Relaxed structures: Pna21 ZnCl2(010) on P63/mmc MoTe2(0001)

3 cells of ZnCl2(010) on 10 of MoTe2(0001), with [100] along [1-100]; the film is strained by −2.4% and −3.5% in the plane and +4.4% along its normal. The learned potential PET-MAD placed the film on the substrate, for up to three pairs of terminations. DFT then relaxed up to 6 Å on each side of the interface, with the rest of the substrate held and the rest of the film rigid, and the same atoms of each slab alone.

The interface (60 Cl, 40 Mo, 80 Te and 30 Zn atoms), relaxed in r2SCAN+rVV10:
210
Lattice="0 6.1415 0 -17.7291 0 0 0 0 60.48" pbc="T T F"
Te -15.961 1.024 7.023
Te -12.415 1.024 7.023
Te -8.87 1.024 7.023
Te -5.324 1.024 7.023
Te -1.778 1.024 7.023
Te -14.188 4.094 7.023
Te -10.642 4.094 7.023
Te -7.097 4.094 7.023
Te -3.551 4.094 7.023
Te -0.005 4.094 7.023
Mo -14.19 2.048 8.813
Mo -10.644 2.048 8.813
Mo -7.099 2.048 8.813
Mo -3.553 2.048 8.813
Mo -0.007 2.048 8.813
Mo -15.963 5.119 8.813
Mo -12.417 5.119 8.813
Mo -8.871 5.119 8.813
Mo -5.326 5.119 8.813
Mo -1.78 5.119 8.813
Te -15.962 1.024 10.607
Te -12.416 1.024 10.607
Te -8.87 1.024 10.607
Te -5.325 1.024 10.607
Te -1.779 1.024 10.607
Te -14.189 4.094 10.607
Te -10.643 4.094 10.607
Te -7.098 4.094 10.607
Te -3.552 4.094 10.607
Te -0.006 4.094 10.607
Te -14.183 2.047 14.085
Te -10.637 2.047 14.085
Te -7.092 2.047 14.085
Te -3.546 2.047 14.085
Te 0 2.047 14.085
Te -15.956 5.118 14.085
Te -12.41 5.118 14.085
Te -8.865 5.118 14.085
Te -5.319 5.118 14.085
Te -1.773 5.118 14.085
Mo -15.956 1.024 15.88
Mo -12.41 1.024 15.88
Mo -8.865 1.024 15.88
Mo -5.319 1.024 15.88
Mo -1.773 1.024 15.88
Mo -14.183 4.094 15.88
Mo -10.637 4.094 15.88
Mo -7.092 4.094 15.88
Mo -3.546 4.094 15.88
Mo 0 4.094 15.88
Te -14.183 2.047 17.675
Te -10.637 2.047 17.675
Te -7.092 2.047 17.675
Te -3.546 2.047 17.675
Te 0 2.047 17.675
Te -15.956 5.118 17.675
Te -12.41 5.118 17.675
Te -8.865 5.118 17.675
Te -5.319 5.118 17.675
Te -1.773 5.118 17.675
Te -15.956 1.024 21.204
Te -12.41 1.024 21.204
Te -8.865 1.024 21.204
Te -5.319 1.024 21.204
Te -1.773 1.024 21.204
Te -14.183 4.094 21.204
Te -10.637 4.094 21.204
Te -7.092 4.094 21.204
Te -3.546 4.094 21.204
Te 0 4.094 21.204
Mo -14.183 2.047 23
Mo -10.637 2.047 23
Mo -7.092 2.047 23
Mo -3.546 2.047 23
Mo 0 2.047 23
Mo -15.956 5.118 23
Mo -12.41 5.118 23
Mo -8.865 5.118 23
Mo -5.319 5.118 23
Mo -1.773 5.118 23
Te -15.956 1.024 24.795
Te -12.41 1.024 24.795
Te -8.865 1.024 24.795
Te -5.319 1.024 24.795
Te -1.773 1.024 24.795
Te -14.183 4.094 24.795
Te -10.637 4.094 24.795
Te -7.092 4.094 24.795
Te -3.546 4.094 24.795
Te 0 4.094 24.795
Te -14.181 2.065 28.287
Te -10.635 2.059 28.296
Te -7.092 2.068 28.295
Te -3.543 2.061 28.288
Te -0.001 2.063 28.289
Te -15.957 5.14 28.283
Te -12.405 5.135 28.287
Te -8.866 5.139 28.291
Te -5.317 5.139 28.285
Te -1.772 5.133 28.289
Mo -15.956 1.043 30.081
Mo -12.413 1.036 30.086
Mo -8.862 1.038 30.094
Mo -5.314 1.042 30.083
Mo -1.772 1.036 30.087
Mo -17.725 4.113 30.079
Mo -14.183 4.119 30.074
Mo -10.636 4.109 30.085
Mo -7.09 4.124 30.08
Mo -3.548 4.109 30.079
Te -14.186 2.08 31.865
Te -10.643 2.056 31.875
Te -7.082 2.084 31.869
Te -3.542 2.063 31.872
Te 0 2.067 31.87
Te -15.952 5.141 31.875
Te -12.411 5.126 31.877
Te -8.865 5.13 31.884
Te -5.316 5.141 31.879
Te -1.773 5.121 31.873
Cl -1.733 0.72 35.15
Cl -13.431 0.629 35.215
Cl -7.651 0.58 35.231
Cl -4.662 3.147 35.36
Cl -16.391 3.167 35.354
Cl -10.499 3.244 35.384
Zn -0.732 2.449 35.818
Zn -6.694 2.344 35.883
Zn -12.514 2.399 35.899
Cl -13.371 3.908 37.336
Cl -7.472 3.878 37.345
Cl -1.577 3.96 37.259
Zn -15.63 4.102 37.273
Zn -9.723 4.149 37.307
Zn -3.845 4.086 37.252
Cl -16.383 0.099 37.371
Cl -10.489 0.139 37.412
Cl -4.586 0.091 37.38
Cl -16.398 3.171 39.213
Cl -4.547 3.167 39.222
Cl -13.39 0.894 39.309
Cl -7.475 0.891 39.307
Cl -1.563 0.89 39.301
Zn -15.662 1.033 39.309
Zn -3.834 1.021 39.305
Zn -9.742 1.073 39.336
Cl -10.474 3.207 39.252
Cl -16.331 0.055 41.237
Cl -10.422 0.055 41.237
Cl -4.512 0.055 41.237
Zn -12.693 6.1 41.243
Zn -6.784 6.1 41.243
Zn -0.874 6.1 41.243
Cl -13.404 3.95 41.286
Cl -7.494 3.95 41.286
Cl -1.584 3.95 41.286
Cl -13.402 0.881 43.185
Cl -7.493 0.881 43.185
Cl -1.583 0.881 43.185
Zn -12.691 3.029 43.227
Zn -6.782 3.029 43.227
Zn -0.872 3.029 43.227
Cl -16.329 3.125 43.234
Cl -10.419 3.125 43.234
Cl -4.51 3.125 43.234
Cl -16.357 0.064 45.216
Cl -10.447 0.064 45.216
Cl -4.538 0.064 45.216
Cl -13.377 3.962 45.167
Cl -7.467 3.962 45.167
Cl -1.557 3.962 45.167
Zn -15.648 4.056 45.175
Zn -9.739 4.056 45.175
Zn -3.829 4.056 45.175
Cl -16.359 3.135 47.117
Cl -10.449 3.135 47.117
Cl -4.54 3.135 47.117
Cl -13.378 0.891 47.166
Cl -7.468 0.891 47.166
Cl -1.558 0.891 47.166
Zn -15.65 0.987 47.157
Zn -9.74 0.987 47.157
Zn -3.831 0.987 47.157
Cl -16.342 0.063 49.101
Cl -10.432 0.063 49.101
Cl -4.522 0.063 49.101
Zn -12.706 6.059 49.093
Zn -6.796 6.059 49.093
Zn -0.887 6.059 49.093
Cl -13.433 3.922 49.21
Cl -7.524 3.922 49.21
Cl -1.614 3.922 49.21
Cl -13.421 0.84 51.041
Cl -7.511 0.84 51.041
Cl -1.602 0.84 51.041
Cl -16.352 3.194 51.134
Cl -10.442 3.194 51.134
Cl -4.533 3.194 51.134
Zn -12.703 2.994 51.172
Zn -6.793 2.994 51.172
Zn -0.883 2.994 51.172
Zn -15.542 4.72 52.59
Zn -9.632 4.72 52.59
Zn -3.723 4.72 52.59
Cl -13.498 3.913 53.083
Cl -7.588 3.913 53.083
Cl -1.678 3.913 53.083
Cl -16.495 0.254 53.425
Cl -10.586 0.254 53.425
Cl -4.676 0.254 53.425

The strained slab of Pna21 ZnCl2(010) alone (60 Cl and 30 Zn atoms), relaxed in r2SCAN+rVV10:
90
Lattice="0 6.1415 0 -17.7291 0 0 0 0 32" pbc="T T F"
Cl -13.561 0.705 6.779
Cl -7.656 0.705 6.782
Cl -1.748 0.708 6.78
Cl -16.48 3.19 7.109
Cl -10.572 3.196 7.107
Cl -4.665 3.193 7.107
Zn -12.611 2.384 7.614
Zn -6.706 2.384 7.615
Zn -0.794 2.385 7.613
Zn -15.683 4.108 9.02
Zn -9.774 4.113 9.02
Zn -3.863 4.109 9.018
Cl -13.424 3.907 9.071
Cl -7.515 3.908 9.072
Cl -1.603 3.911 9.067
Cl -16.406 0.118 9.158
Cl -10.498 0.121 9.159
Cl -4.584 0.119 9.158
Cl -16.418 3.182 10.984
Cl -10.507 3.186 10.985
Cl -4.593 3.183 10.984
Cl -13.417 0.897 11.101
Cl -7.509 0.898 11.102
Cl -1.594 0.897 11.098
Zn -15.691 1.046 11.101
Zn -9.783 1.05 11.103
Zn -3.869 1.046 11.102
Cl -16.356 0.07 13.034
Cl -10.447 0.07 13.034
Cl -4.537 0.07 13.034
Zn -12.718 6.115 13.04
Zn -6.809 6.115 13.04
Zn -0.899 6.115 13.04
Cl -13.429 3.965 13.082
Cl -7.519 3.965 13.082
Cl -1.609 3.965 13.082
Cl -13.427 0.895 14.982
Cl -7.518 0.895 14.982
Cl -1.608 0.895 14.982
Zn -12.716 3.044 15.024
Zn -6.807 3.044 15.024
Zn -0.897 3.044 15.024
Cl -16.354 3.14 15.031
Cl -10.445 3.14 15.031
Cl -4.535 3.14 15.031
Cl -16.382 0.078 17.013
Cl -10.473 0.078 17.013
Cl -4.563 0.078 17.013
Cl -13.402 3.976 16.963
Cl -7.492 3.976 16.963
Cl -1.582 3.976 16.963
Zn -15.674 4.071 16.971
Zn -9.764 4.071 16.971
Zn -3.854 4.071 16.971
Cl -16.384 3.149 18.914
Cl -10.475 3.149 18.914
Cl -4.565 3.149 18.914
Cl -13.403 0.906 18.963
Cl -7.493 0.906 18.963
Cl -1.583 0.906 18.963
Zn -15.675 1.001 18.954
Zn -9.765 1.001 18.954
Zn -3.856 1.001 18.954
Cl -16.367 0.078 20.898
Cl -10.457 0.078 20.898
Cl -4.547 0.078 20.898
Zn -12.731 6.073 20.89
Zn -6.821 6.073 20.89
Zn -0.912 6.073 20.89
Cl -13.459 3.936 21.006
Cl -7.549 3.936 21.006
Cl -1.639 3.936 21.006
Cl -13.446 0.855 22.837
Cl -7.536 0.855 22.837
Cl -1.627 0.855 22.837
Cl -16.377 3.208 22.931
Cl -10.467 3.208 22.931
Cl -4.558 3.208 22.931
Zn -12.728 3.009 22.968
Zn -6.818 3.009 22.968
Zn -0.908 3.009 22.968
Zn -15.567 4.735 24.387
Zn -9.658 4.735 24.387
Zn -3.748 4.735 24.387
Cl -13.523 3.927 24.88
Cl -7.613 3.927 24.88
Cl -1.703 3.927 24.88
Cl -16.521 0.269 25.221
Cl -10.611 0.269 25.221
Cl -4.701 0.269 25.221

The interface (60 Cl, 40 Mo, 80 Te and 30 Zn atoms), relaxed in r2SCAN+rVV10:
210
Lattice="0 6.1415 0 -17.7291 0 0 0 0 60.48" pbc="T T F"
Te -15.961 1.024 6.813
Te -12.415 1.024 6.813
Te -8.87 1.024 6.813
Te -5.324 1.024 6.813
Te -1.778 1.024 6.813
Te -14.188 4.094 6.813
Te -10.642 4.094 6.813
Te -7.097 4.094 6.813
Te -3.551 4.094 6.813
Te -0.005 4.094 6.813
Mo -14.19 2.048 8.603
Mo -10.644 2.048 8.603
Mo -7.099 2.048 8.603
Mo -3.553 2.048 8.603
Mo -0.007 2.048 8.603
Mo -15.963 5.119 8.603
Mo -12.417 5.119 8.603
Mo -8.871 5.119 8.603
Mo -5.326 5.119 8.603
Mo -1.78 5.119 8.603
Te -15.962 1.024 10.396
Te -12.416 1.024 10.396
Te -8.87 1.024 10.396
Te -5.325 1.024 10.396
Te -1.779 1.024 10.396
Te -14.189 4.094 10.396
Te -10.643 4.094 10.396
Te -7.098 4.094 10.396
Te -3.552 4.094 10.396
Te -0.006 4.094 10.396
Te -14.183 2.047 13.874
Te -10.637 2.047 13.874
Te -7.092 2.047 13.874
Te -3.546 2.047 13.874
Te 0 2.047 13.874
Te -15.956 5.118 13.874
Te -12.41 5.118 13.874
Te -8.865 5.118 13.874
Te -5.319 5.118 13.874
Te -1.773 5.118 13.874
Mo -15.956 1.024 15.67
Mo -12.41 1.024 15.67
Mo -8.865 1.024 15.67
Mo -5.319 1.024 15.67
Mo -1.773 1.024 15.67
Mo -14.183 4.094 15.67
Mo -10.637 4.094 15.67
Mo -7.092 4.094 15.67
Mo -3.546 4.094 15.67
Mo 0 4.094 15.67
Te -14.183 2.047 17.465
Te -10.637 2.047 17.465
Te -7.092 2.047 17.465
Te -3.546 2.047 17.465
Te 0 2.047 17.465
Te -15.956 5.118 17.465
Te -12.41 5.118 17.465
Te -8.865 5.118 17.465
Te -5.319 5.118 17.465
Te -1.773 5.118 17.465
Te -15.956 1.024 20.994
Te -12.41 1.024 20.994
Te -8.865 1.024 20.994
Te -5.319 1.024 20.994
Te -1.773 1.024 20.994
Te -14.183 4.094 20.994
Te -10.637 4.094 20.994
Te -7.092 4.094 20.994
Te -3.546 4.094 20.994
Te 0 4.094 20.994
Mo -14.183 2.047 22.789
Mo -10.637 2.047 22.789
Mo -7.092 2.047 22.789
Mo -3.546 2.047 22.789
Mo 0 2.047 22.789
Mo -15.956 5.118 22.789
Mo -12.41 5.118 22.789
Mo -8.865 5.118 22.789
Mo -5.319 5.118 22.789
Mo -1.773 5.118 22.789
Te -15.956 1.024 24.585
Te -12.41 1.024 24.585
Te -8.865 1.024 24.585
Te -5.319 1.024 24.585
Te -1.773 1.024 24.585
Te -14.183 4.094 24.585
Te -10.637 4.094 24.585
Te -7.092 4.094 24.585
Te -3.546 4.094 24.585
Te 0 4.094 24.585
Te -7.1 2.042 28.077
Te -3.543 2.042 28.068
Te -17.725 2.055 28.077
Te -14.171 2.053 28.084
Te -10.636 2.053 28.103
Te -15.95 5.125 28.083
Te -12.406 5.122 28.096
Te -8.869 5.122 28.091
Te -5.322 5.103 28.07
Te -1.767 5.118 28.072
Mo -15.95 1.038 29.87
Mo -12.411 1.026 29.891
Mo -8.858 1.024 29.89
Mo -5.319 1.013 29.856
Mo -1.772 1.022 29.865
Mo -14.183 4.096 29.883
Mo -10.633 4.104 29.895
Mo -7.094 4.087 29.874
Mo -3.541 4.09 29.863
Mo 0.001 4.103 29.874
Te -3.556 2.036 31.646
Te -14.184 2.049 31.68
Te -7.067 2.036 31.663
Te -10.636 2.055 31.682
Te -0.002 2.052 31.66
Te -15.958 5.142 31.66
Te -12.42 5.116 31.681
Te -8.852 5.122 31.684
Te -5.314 5.105 31.651
Te -1.774 5.124 31.663
Cl -15.784 3.482 34.828
Cl -8.383 3.029 34.965
Cl -2.107 3.056 34.966
Cl -11.396 0.34 35.148
Cl -5.239 0.361 35.144
Cl -17.616 0.25 35.32
Zn -10.302 2.262 35.386
Zn -17.582 2.5 35.556
Zn -3.708 1.87 35.91
Cl -11.604 3.358 36.909
Cl -5.25 3.182 37.033
Zn -16.654 5.367 37.1
Zn -4.982 5.385 37.102
Zn -10.825 5.455 37.117
Cl -14.424 5.771 37.194
Cl -8.547 5.774 37.182
Cl -2.695 6.135 37.204
Cl -17.635 3.428 37.678
Cl -5.62 0.209 39.04
Cl -11.478 0.322 39.043
Cl -17.306 0.383 39.101
Zn -7.891 0.529 39.149
Zn -13.765 0.532 39.154
Cl -14.398 2.708 39.233
Cl -8.47 2.719 39.205
Zn -1.777 0.615 39.274
Cl -2.746 2.669 39.342
Cl -14.418 5.778 41.137
Cl -8.509 5.778 41.137
Cl -2.599 5.778 41.137
Cl -17.345 3.533 41.186
Cl -11.436 3.533 41.186
Cl -5.526 3.533 41.186
Zn -13.707 3.63 41.179
Zn -7.798 3.63 41.179
Zn -1.888 3.63 41.179
Zn -16.665 2.602 43.126
Zn -10.755 2.602 43.126
Zn -4.845 2.602 43.126
Cl -14.393 2.697 43.119
Cl -8.483 2.697 43.119
Cl -2.573 2.697 43.119
Cl -17.373 0.454 43.168
Cl -11.464 0.454 43.168
Cl -5.554 0.454 43.168
Cl -17.375 3.524 45.069
Cl -11.466 3.524 45.069
Cl -5.556 3.524 45.069
Zn -16.666 5.672 45.109
Zn -10.756 5.672 45.109
Zn -4.847 5.672 45.109
Cl -14.394 5.768 45.118
Cl -8.484 5.768 45.118
Cl -2.574 5.768 45.118
Cl -17.348 0.462 47.051
Cl -11.438 0.462 47.051
Cl -5.528 0.462 47.051
Zn -13.709 0.558 47.057
Zn -7.8 0.558 47.057
Zn -1.89 0.558 47.057
Cl -14.42 2.708 47.099
Cl -8.51 2.708 47.099
Cl -2.6 2.708 47.099
Cl -14.427 5.783 48.997
Cl -8.517 5.783 48.997
Cl -2.607 5.783 48.997
Cl -17.373 3.414 49.131
Cl -11.463 3.414 49.131
Cl -5.553 3.414 49.131
Zn -13.729 3.622 49.055
Zn -7.819 3.622 49.055
Zn -1.91 3.622 49.055
Cl -14.428 2.765 51.032
Cl -8.519 2.765 51.032
Cl -2.609 2.765 51.032
Cl -17.405 0.289 51.11
Cl -11.495 0.289 51.11
Cl -5.585 0.289 51.11
Zn -16.695 2.414 51.061
Zn -10.785 2.414 51.061
Zn -4.876 2.414 51.061
Zn -16.2 5.366 52.716
Zn -10.29 5.366 52.716
Zn -4.38 5.366 52.716
Cl -17.317 3.454 52.998
Cl -11.407 3.454 52.998
Cl -5.497 3.454 52.998
Cl -14.51 0.083 53.625
Cl -8.6 0.083 53.625
Cl -2.69 0.083 53.625

The strained slab of Pna21 ZnCl2(010) alone (60 Cl and 30 Zn atoms), relaxed in r2SCAN+rVV10:
90
Lattice="0 6.1415 0 -17.7291 0 0 0 0 32" pbc="T T F"
Cl -8.425 3.038 6.553
Cl -2.369 3.073 6.635
Cl -16.144 3.792 6.648
Cl -5.343 0.312 6.965
Cl -11.379 0.388 7.006
Cl -0.031 0.463 7.036
Zn -10.183 2.244 7.381
Zn -0.162 2.657 7.416
Zn -3.85 1.859 7.745
Zn -16.649 5.33 8.594
Cl -5.352 3.159 8.912
Cl -11.522 3.336 8.859
Zn -5.025 5.354 8.927
Cl -2.775 0.034 9.014
Zn -10.881 5.48 8.977
Cl -14.448 5.812 8.964
Cl -8.595 5.834 8.996
Cl -0.155 3.619 9.479
Cl -17.316 0.469 10.748
Cl -5.659 0.182 10.871
Cl -11.559 0.331 10.891
Zn -13.864 0.547 10.96
Zn -7.91 0.537 10.981
Cl -8.503 2.727 11.03
Zn -1.749 0.614 11.104
Cl -14.455 2.734 11.053
Cl -2.809 2.635 11.204
Cl -17.382 3.545 13.008
Cl -11.472 3.545 13.008
Cl -5.562 3.545 13.008
Zn -13.744 3.641 13.001
Zn -7.834 3.641 13.001
Zn -1.924 3.641 13.001
Cl -14.455 5.79 12.959
Cl -8.545 5.79 12.959
Cl -2.635 5.79 12.959
Zn -16.701 2.614 14.948
Zn -10.791 2.614 14.948
Zn -4.881 2.614 14.948
Cl -14.429 2.709 14.941
Cl -8.519 2.709 14.941
Cl -2.61 2.709 14.941
Cl -17.41 0.465 14.99
Cl -11.5 0.465 14.99
Cl -5.59 0.465 14.99
Cl -17.412 3.536 16.891
Cl -11.502 3.536 16.891
Cl -5.592 3.536 16.891
Zn -16.702 5.684 16.931
Zn -10.793 5.684 16.931
Zn -4.883 5.684 16.931
Cl -14.43 5.779 16.94
Cl -8.52 5.779 16.94
Cl -2.611 5.779 16.94
Cl -17.384 0.474 18.873
Cl -11.474 0.474 18.873
Cl -5.564 0.474 18.873
Zn -13.746 0.57 18.879
Zn -7.836 0.57 18.879
Zn -1.926 0.57 18.879
Cl -14.456 2.72 18.921
Cl -8.546 2.72 18.921
Cl -2.637 2.72 18.921
Cl -14.463 5.795 20.819
Cl -8.553 5.795 20.819
Cl -2.644 5.795 20.819
Zn -13.765 3.633 20.877
Zn -7.856 3.633 20.877
Zn -1.946 3.633 20.877
Cl -17.409 3.426 20.953
Cl -11.499 3.426 20.953
Cl -5.59 3.426 20.953
Cl -17.441 0.301 22.933
Cl -11.531 0.301 22.933
Cl -5.622 0.301 22.933
Zn -16.731 2.426 22.883
Zn -10.822 2.426 22.883
Zn -4.912 2.426 22.883
Cl -14.465 2.777 22.854
Cl -8.555 2.777 22.854
Cl -2.645 2.777 22.854
Zn -16.236 5.378 24.538
Zn -10.326 5.378 24.538
Zn -4.417 5.378 24.538
Cl -17.353 3.465 24.82
Cl -11.443 3.465 24.82
Cl -5.534 3.465 24.82
Cl -14.546 0.095 25.447
Cl -8.636 0.095 25.447
Cl -2.727 0.095 25.447
